Relaxed structures: Fm-3m NiSi2(110) on I-42d AgAlTe2(101)

6 cells of NiSi2(110) on 3 of AgAlTe2(101), with [1-14] along [1-3-1]; the film is strained by +3.3% and +2.1% in the plane and −1.6% along its normal. The learned potential PET-MAD placed the film on the substrate, for up to three pairs of terminations. DFT then relaxed up to 6 Å on each side of the interface, with the rest of the substrate held and the rest of the film rigid, and the same atoms of each slab alone.

The interface (24 Ag, 24 Al, 42 Ni, 84 Si and 48 Te atoms), relaxed in r2SCAN+rVV10:
222
Lattice="9.5066 6.7986 0 -9.5066 6.7986 0 0 0 48" pbc="T T F"
Te -7.851 7.977 6.939
Te -1.513 7.977 6.939
Te 4.825 7.977 6.939
Te -4.704 5.383 7.897
Te 1.634 5.383 7.897
Te -1.535 12.182 7.897
Al -3.585 3.091 8.191
Al 2.753 3.091 8.191
Al -0.416 9.89 8.191
Al 0.004 0.51 8.815
Al -3.165 7.308 8.815
Al 3.173 7.308 8.815
Te -1.454 2.64 9.545
Te -4.623 9.439 9.545
Te 1.715 9.439 9.545
Ag -6.191 4.862 10.193
Ag 0.147 4.862 10.193
Ag 6.484 4.862 10.193
Te -8.073 6.777 10.965
Te -1.735 6.777 10.965
Te 4.602 6.777 10.965
Ag -6.358 8.859 11.644
Ag -0.02 8.859 11.644
Ag 6.318 8.859 11.644
Te -4.753 4.203 12.486
Te 1.584 4.203 12.486
Te -1.584 11.002 12.486
Al -3.169 6.212 13.074
Al 3.169 6.212 13.074
Al 0 13.011 13.074
Te -1.456 1.482 13.774
Te -4.625 8.281 13.774
Te 1.713 8.281 13.774
Al 0 3.551 14.475
Al -3.169 10.35 14.475
Al 3.169 10.35 14.475
Te -1.584 5.56 15.063
Te 4.753 5.56 15.063
Te 1.584 12.359 15.063
Ag -6.338 7.689 15.877
Ag 0 7.689 15.877
Ag 6.338 7.689 15.877
Te 1.456 2.959 16.578
Te -1.713 9.758 16.578
Te 4.625 9.758 16.578
Ag -3.169 5.028 17.279
Ag 3.169 5.028 17.279
Ag 0 11.827 17.279
Te -4.753 7.157 18.094
Te 1.584 7.157 18.094
Te 7.922 7.157 18.094
Al 0 2.368 18.681
Al -3.169 9.166 18.681
Al 3.169 9.166 18.681
Te -1.456 4.436 19.382
Te 4.882 4.436 19.382
Te 1.713 11.235 19.382
Al -6.338 6.505 20.083
Al 0 6.505 20.083
Al 6.338 6.505 20.083
Te 1.584 1.716 20.67
Te -1.584 8.514 20.67
Te 4.753 8.514 20.67
Ag -3.169 3.845 21.484
Ag 3.169 3.845 21.484
Ag 0 10.643 21.484
Te -4.882 5.913 22.185
Te 1.456 5.913 22.185
Te 7.794 5.913 22.185
Ag 0 1.184 22.886
Ag -3.169 7.982 22.886
Ag 3.169 7.982 22.886
Te 1.661 10.16 23.584
Te -1.553 3.295 23.712
Te -4.782 10.101 23.713
Al -6.341 5.373 24.286
Al -0.002 5.366 24.284
Al 6.254 5.389 24.267
Te -7.935 7.299 25.134
Te -1.441 7.445 25.066
Te 4.71 7.341 25.154
Al -0.036 9.642 25.489
Al -3.265 2.64 25.632
Al 3.093 2.579 25.673
Te -4.351 5.012 25.96
Te -1.477 11.714 26.131
Te 1.653 4.735 26.241
Te 1.614 9.195 27.43
Te -4.784 8.545 27.526
Te -1.854 1.679 27.729
Ag -0.537 4.333 27.825
Ag 3.357 6.497 27.795
Ag -8.746 6.562 27.816
Ag -1.842 6.879 27.765
Ag -5.727 4.126 28.069
Ag -3.153 10.672 28.05
Si 4.881 5.275 29.734
Si -7.685 7.699 29.84
Si 0.13 11.993 29.849
Si 3.342 3.102 29.869
Si -4.482 5.369 29.876
Si 6.409 7.383 29.933
Si 1.785 7.464 29.919
Ni -5.287 7.648 29.919
Ni 0.932 9.687 29.923
Si -1.442 9.777 29.875
Si -1.278 3.194 29.994
Ni 1.041 3.163 30.049
Ni -2.076 5.39 29.987
Si 0.313 5.437 29.954
Si -2.889 7.589 29.967
Ni 7.272 5.232 30.051
Ni 4.11 7.501 30.069
Si 3.323 9.684 30.081
Ni -2.171 1.903 31.713
Si 0.22 1.861 31.705
Si -2.989 4.179 31.687
Si -6.13 6.426 31.66
Si 8.173 6.46 31.692
Si -4.532 8.748 31.743
Si 1.781 10.981 31.657
Ni -5.329 4.187 31.835
Si 1.835 4.244 31.825
Ni 4.199 4.172 31.818
Ni -8.491 6.435 31.759
Si 3.359 6.369 31.836
Si -1.328 6.485 31.81
Si 0.189 8.659 31.774
Si 4.987 8.743 31.758
Si -2.969 10.895 31.819
Ni -2.161 8.688 31.901
Ni 1.019 6.455 31.957
Si -1.373 3.036 33.589
Si 3.368 2.997 33.623
Si -4.538 5.34 33.632
Ni -2.175 5.277 33.64
Si 5.002 5.344 33.628
Ni 7.367 5.334 33.646
Si -7.702 7.572 33.605
Ni -5.341 7.57 33.623
Si 6.563 7.566 33.602
Si 3.379 9.828 33.635
Si -1.342 9.897 33.648
Ni 1.014 9.871 33.628
Si 0.223 12.107 33.608
Ni 1 3.012 33.65
Si 0.173 5.237 33.67
Si -2.984 7.512 33.653
Ni 4.195 7.585 33.666
Si 1.846 7.658 33.67
Ni -2.159 1.909 35.495
Si 0.207 1.879 35.495
Si -2.962 4.146 35.495
Ni -5.328 4.175 35.495
Si 1.816 4.205 35.495
Ni 4.179 4.175 35.495
Ni -8.497 6.441 35.495
Si -6.131 6.412 35.495
Ni 1.01 6.441 35.495
Si 3.375 6.412 35.495
Si -1.353 6.471 35.495
Si 8.153 6.471 35.495
Si -4.522 8.738 35.495
Ni -2.159 8.708 35.495
Si 0.207 8.678 35.495
Si 4.984 8.738 35.495
Si -2.962 10.944 35.495
Si 1.816 11.004 35.495
Ni 1.01 3.043 37.349
Si 3.364 2.995 37.337
Si -1.343 3.091 37.337
Ni -2.159 5.309 37.349
Si 0.195 5.261 37.337
Ni 7.348 5.309 37.349
Si -4.512 5.357 37.337
Si 4.994 5.357 37.337
Si -2.974 7.527 37.337
Si 6.533 7.527 37.337
Si -7.681 7.624 37.337
Ni -5.328 7.576 37.349
Si 1.825 7.624 37.337
Ni 4.179 7.576 37.349
Ni 1.01 9.842 37.349
Si 3.364 9.793 37.337
Si -1.343 9.89 37.337
Si 0.195 12.06 37.337
Ni -2.158 1.912 39.093
Ni -5.327 4.178 39.093
Ni 4.18 4.178 39.093
Ni -8.496 6.444 39.093
Ni 1.011 6.444 39.093
Ni -2.158 8.71 39.093
Si 0.198 1.868 39.247
Si -2.971 4.134 39.247
Si 1.822 4.223 39.248
Si -6.14 6.401 39.247
Si 3.366 6.401 39.247
Si -1.347 6.489 39.248
Si 8.16 6.489 39.248
Si 0.198 8.667 39.247
Si -4.516 8.756 39.248
Si 4.991 8.756 39.248
Si -2.971 10.933 39.247
Si 1.822 11.022 39.248
Ni 1.006 3.048 40.98
Ni -2.163 5.314 40.98
Ni 7.344 5.314 40.98
Ni -5.332 7.58 40.98
Ni 4.175 7.58 40.98
Ni 1.006 9.847 40.98
Si -1.407 3.002 41.103
Si 3.42 3.096 41.103
Si -4.576 5.268 41.103
Si 4.931 5.268 41.103
Si 0.251 5.362 41.103
Si -7.745 7.534 41.103
Si 1.762 7.534 41.103
Si -2.918 7.628 41.103
Si 6.589 7.628 41.103
Si -1.407 9.8 41.103
Si 3.42 9.894 41.103
Si 0.251 12.16 41.103

The strained slab of Fm-3m NiSi2(110) alone (42 Ni and 84 Si atoms), relaxed in r2SCAN+rVV10:
126
Lattice="9.5066 6.7986 0 -9.5066 6.7986 0 0 0 25.6" pbc="T T F"
Si -1.425 3.002 7.179
Si 3.417 3.085 7.179
Si -4.594 5.269 7.179
Si 4.913 5.269 7.179
Si 0.249 5.351 7.179
Si -7.763 7.535 7.179
Si 1.744 7.535 7.179
Si -2.92 7.617 7.179
Si 6.586 7.617 7.179
Si -1.425 9.801 7.179
Si 3.417 9.883 7.179
Si 0.248 12.149 7.179
Ni 0.996 3.044 7.29
Ni -2.173 5.31 7.29
Ni 7.334 5.31 7.29
Ni -5.342 7.576 7.29
Ni 4.165 7.576 7.29
Ni 0.996 9.842 7.29
Si 0.191 1.869 9.029
Si -2.978 4.135 9.029
Si 1.803 4.218 9.029
Si -6.147 6.401 9.029
Si 3.36 6.401 9.029
Si -1.366 6.484 9.029
Si 8.14 6.484 9.029
Si 0.191 8.667 9.029
Si -4.535 8.751 9.029
Si 4.971 8.751 9.029
Si -2.978 10.934 9.029
Si 1.803 11.017 9.029
Ni -2.172 1.91 9.176
Ni -5.341 4.177 9.176
Ni 4.166 4.177 9.176
Ni -8.51 6.443 9.176
Ni 0.997 6.443 9.176
Ni -2.172 8.709 9.176
Ni 0.997 3.043 10.939
Si 3.36 3.008 10.948
Si -1.367 3.079 10.948
Si -4.535 5.345 10.948
Ni -2.172 5.31 10.939
Si 0.191 5.274 10.948
Si 4.971 5.345 10.948
Ni 7.335 5.31 10.939
Si -2.978 7.541 10.948
Si 6.529 7.541 10.948
Si -7.704 7.611 10.948
Ni -5.341 7.576 10.939
Si 1.802 7.611 10.948
Ni 4.166 7.576 10.939
Ni 0.997 9.842 10.939
Si 3.36 9.807 10.948
Si -1.367 9.877 10.948
Si 0.191 12.073 10.948
Ni -2.173 1.911 12.804
Si 0.192 1.881 12.804
Si -2.976 4.147 12.804
Ni -5.342 4.177 12.804
Si 1.801 4.207 12.804
Ni 4.165 4.177 12.804
Ni -8.511 6.443 12.804
Si -6.145 6.413 12.804
Ni 0.996 6.443 12.804
Si 3.361 6.413 12.804
Si -1.367 6.473 12.804
Si 8.139 6.473 12.804
Si -4.536 8.739 12.804
Ni -2.173 8.709 12.804
Si 0.192 8.68 12.804
Si 4.97 8.739 12.804
Si -2.977 10.946 12.804
Si 1.801 11.005 12.804
Si 3.35 2.996 14.647
Si -1.358 3.093 14.646
Si 0.181 5.263 14.647
Si -4.527 5.359 14.646
Si 4.98 5.359 14.646
Si -2.988 7.529 14.647
Si 6.518 7.529 14.647
Si -7.695 7.625 14.646
Si 1.811 7.625 14.646
Si 3.35 9.795 14.647
Si -1.358 9.891 14.646
Si 0.181 12.061 14.647
Ni 0.996 3.045 14.659
Ni -2.173 5.311 14.659
Ni 7.334 5.311 14.659
Ni -5.342 7.577 14.659
Ni 4.165 7.577 14.659
Ni 0.996 9.843 14.659
Ni -2.172 1.913 16.402
Ni -5.341 4.179 16.402
Ni 4.165 4.179 16.402
Ni -8.51 6.446 16.402
Ni 0.996 6.446 16.402
Ni -2.173 8.712 16.402
Si 0.183 1.87 16.556
Si -2.986 4.136 16.556
Si 1.808 4.225 16.557
Si -6.154 6.402 16.556
Si 3.352 6.402 16.556
Si -1.361 6.491 16.557
Si 8.146 6.491 16.557
Si 0.183 8.668 16.556
Si -4.53 8.757 16.557
Si 4.977 8.757 16.557
Si -2.986 10.934 16.556
Si 1.808 11.023 16.557
Ni 0.992 3.05 18.29
Ni -2.177 5.316 18.29
Ni 7.33 5.316 18.29
Ni -5.346 7.582 18.29
Ni 4.161 7.582 18.29
Ni 0.992 9.848 18.29
Si -1.421 3.003 18.412
Si 3.406 3.097 18.412
Si -4.59 5.269 18.412
Si 4.917 5.269 18.412
Si 0.237 5.363 18.412
Si -7.759 7.536 18.412
Si 1.748 7.536 18.412
Si -2.932 7.629 18.412
Si 6.575 7.629 18.412
Si -1.421 9.802 18.412
Si 3.406 9.896 18.412
Si 0.237 12.162 18.412

The interface (24 Ag, 24 Al, 42 Ni, 84 Si and 48 Te atoms), relaxed in r2SCAN+rVV10:
222
Lattice="9.5066 6.7986 0 -9.5066 6.7986 0 0 0 48" pbc="T T F"
Te -2.223 3.923 6.955
Te 4.115 3.923 6.955
Te 0.946 10.721 6.955
Ag -0.236 2.425 7.773
Ag -3.405 9.223 7.773
Ag 2.933 9.223 7.773
Ag -6.717 5.281 8.425
Ag -0.379 5.281 8.425
Ag 5.958 5.281 8.425
Te -7.758 7.901 8.885
Te -1.42 7.901 8.885
Te 4.918 7.901 8.885
Al -3.079 3.264 9.302
Al 3.259 3.264 9.302
Al 0.09 10.063 9.302
Te -4.579 5.293 10.124
Te 1.759 5.293 10.124
Te -1.41 12.092 10.124
Al 0.016 0.611 10.803
Al -3.153 7.41 10.803
Al 3.185 7.41 10.803
Te -1.575 2.606 11.375
Te -4.743 9.405 11.375
Te 1.594 9.405 11.375
Ag -6.338 4.735 12.206
Ag 0 4.735 12.206
Ag 6.338 4.735 12.206
Te -8.051 6.804 12.907
Te -1.713 6.804 12.907
Te 4.625 6.804 12.907
Ag -6.338 8.873 13.608
Ag 0 8.873 13.608
Ag 6.338 8.873 13.608
Te -4.753 4.203 14.423
Te 1.584 4.203 14.423
Te -1.584 11.002 14.423
Al -3.169 6.212 15.01
Al 3.169 6.212 15.01
Al 0 13.011 15.01
Te -1.456 1.482 15.711
Te -4.625 8.281 15.711
Te 1.713 8.281 15.711
Al 0 3.551 16.412
Al -3.169 10.35 16.412
Al 3.169 10.35 16.412
Te -1.584 5.56 16.999
Te 4.753 5.56 16.999
Te 1.584 12.359 16.999
Ag -6.338 7.689 17.813
Ag 0 7.689 17.813
Ag 6.338 7.689 17.813
Te 1.456 2.959 18.514
Te -1.713 9.758 18.514
Te 4.625 9.758 18.514
Ag -3.169 5.028 19.215
Ag 3.169 5.028 19.215
Ag 0 11.827 19.215
Te -4.753 7.157 20.03
Te 1.584 7.157 20.03
Te 7.922 7.157 20.03
Al 0 2.368 20.617
Al -3.169 9.166 20.617
Al 3.169 9.166 20.617
Te -1.456 4.436 21.318
Te 4.882 4.436 21.318
Te 1.713 11.235 21.318
Al -6.338 6.505 22.019
Al 0 6.505 22.019
Al 6.338 6.505 22.019
Te 1.584 1.716 22.606
Te -1.584 8.514 22.606
Te 4.753 8.514 22.606
Ag -3.292 3.936 23.377
Ag -0.08 10.722 23.442
Ag 3.193 3.816 23.465
Te 1.566 6.011 24.037
Te -4.861 6.072 24.133
Te 7.634 5.944 24.186
Ag 0.074 1.027 24.842
Ag 3.386 7.986 24.957
Ag -2.804 7.995 25.101
Te -1.427 3.336 25.387
Te -4.729 9.944 25.636
Te 1.593 9.976 25.597
Al -6.458 5.274 26.069
Al 0.088 5.327 26.076
Al 5.979 5.435 26.241
Te -7.927 7.177 27.094
Te 5.049 7.745 27.201
Te -1.157 7.324 27.328
Te 2.127 4.805 27.63
Te -1.533 11.332 27.573
Al -2.493 2.842 27.702
Te -4.451 4.953 27.757
Al -6.102 9.168 27.84
Al 0.924 9.037 27.996
Si -0.916 5.577 29.796
Si 2.237 7.845 29.78
Ni 4.628 7.908 29.846
Si -2.835 8.315 29.79
Si -1.076 12.72 29.818
Ni -1.758 3.37 29.897
Si 0.557 3.387 29.928
Si 5.178 3.709 29.894
Ni -8.237 6.026 29.859
Si -5.887 6.072 29.859
Si 7.013 7.929 29.894
Ni -5.165 8.336 29.914
Ni -1.993 10.516 29.945
Si 0.425 10.564 29.889
Si 2.02 1.448 29.985
Si -4.116 3.361 29.951
Ni 1.43 5.582 29.959
Si 3.797 5.72 29.997
Si -2.643 4.671 31.627
Ni -1.875 6.925 31.564
Si 0.522 6.945 31.577
Si -4.243 6.979 31.603
Si -1.061 9.2 31.585
Si 3.657 9.192 31.581
Si 2.126 11.453 31.591
Ni -5.027 4.691 31.655
Ni 1.323 9.185 31.653
Si -1.024 2.342 31.79
Si 2.152 4.603 31.829
Si 5.343 6.887 31.764
Si -8.978 7.016 31.768
Si -5.838 9.295 31.835
Si -2.679 11.546 31.8
Ni 7.696 6.929 31.913
Ni 1.32 2.425 31.985
Ni 4.491 4.688 31.967
Si -4.236 3.563 33.536
Si -5.794 5.793 33.544
Si -1.078 5.829 33.505
Si -2.621 8.049 33.511
Si 2.099 8.088 33.543
Si 0.542 10.308 33.535
Ni -1.877 3.579 33.599
Ni 1.281 5.87 33.588
Si 3.637 5.908 33.646
Si -7.34 7.968 33.647
Ni -4.987 8.024 33.6
Ni 4.473 8.129 33.559
Si 6.829 8.153 33.621
Si -4.169 10.25 33.643
Ni -1.819 10.278 33.585
Si -1.007 12.5 33.622
Ni 1.349 12.541 33.568
Si 0.472 3.65 33.656
Si -1.043 2.377 35.444
Ni 1.323 2.406 35.444
Si 2.126 4.643 35.444
Ni -5.015 4.672 35.444
Si -2.652 4.702 35.444
Ni 4.492 4.672 35.444
Si -4.212 6.909 35.444
Ni -1.846 6.938 35.444
Si 5.295 6.909 35.444
Ni 7.661 6.938 35.444
Si -8.989 6.969 35.444
Si 0.517 6.968 35.444
Si -5.821 9.235 35.444
Si -1.043 9.175 35.444
Ni 1.323 9.205 35.444
Si 3.686 9.235 35.444
Si 2.126 11.441 35.444
Si -2.652 11.501 35.444
Si -4.2 3.492 37.286
Ni -1.846 3.54 37.299
Si 0.507 3.588 37.286
Si -1.031 5.758 37.286
Ni 1.323 5.806 37.299
Si -5.83 5.854 37.286
Si 3.676 5.854 37.286
Si -7.369 8.024 37.286
Si 2.138 8.024 37.286
Ni -5.015 8.073 37.299
Si -2.661 8.121 37.286
Ni 4.492 8.073 37.299
Si 6.845 8.121 37.286
Si -4.2 10.29 37.286
Ni -1.846 10.339 37.299
Si 0.507 10.387 37.286
Si -1.031 12.557 37.286
Ni 1.323 12.605 37.299
Ni 1.322 2.409 39.042
Ni -5.016 4.675 39.042
Ni 4.491 4.675 39.042
Ni -1.847 6.941 39.042
Ni 7.66 6.941 39.042
Ni 1.322 9.207 39.042
Si -1.034 2.365 39.196
Si 2.135 4.631 39.196
Si -2.658 4.72 39.197
Si -4.202 6.898 39.196
Si 5.304 6.898 39.196
Si -8.996 6.987 39.197
Si 0.511 6.987 39.197
Si -1.034 9.164 39.196
Si -5.827 9.253 39.197
Si 3.679 9.253 39.197
Si 2.135 11.43 39.196
Si -2.658 11.519 39.197
Ni -1.842 3.545 40.929
Ni 1.327 5.811 40.929
Ni -5.011 8.077 40.929
Ni 4.496 8.077 40.929
Ni -1.842 10.344 40.929
Ni 1.327 12.61 40.929
Si 0.571 3.499 41.052
Si -4.256 3.593 41.052
Si -5.767 5.765 41.052
Si 3.74 5.765 41.052
Si -1.087 5.859 41.052
Si -2.598 8.031 41.052
Si 6.909 8.031 41.052
Si -7.425 8.125 41.052
Si 2.082 8.125 41.052
Si 0.571 10.297 41.052
Si -4.256 10.391 41.052
Si -1.087 12.657 41.052
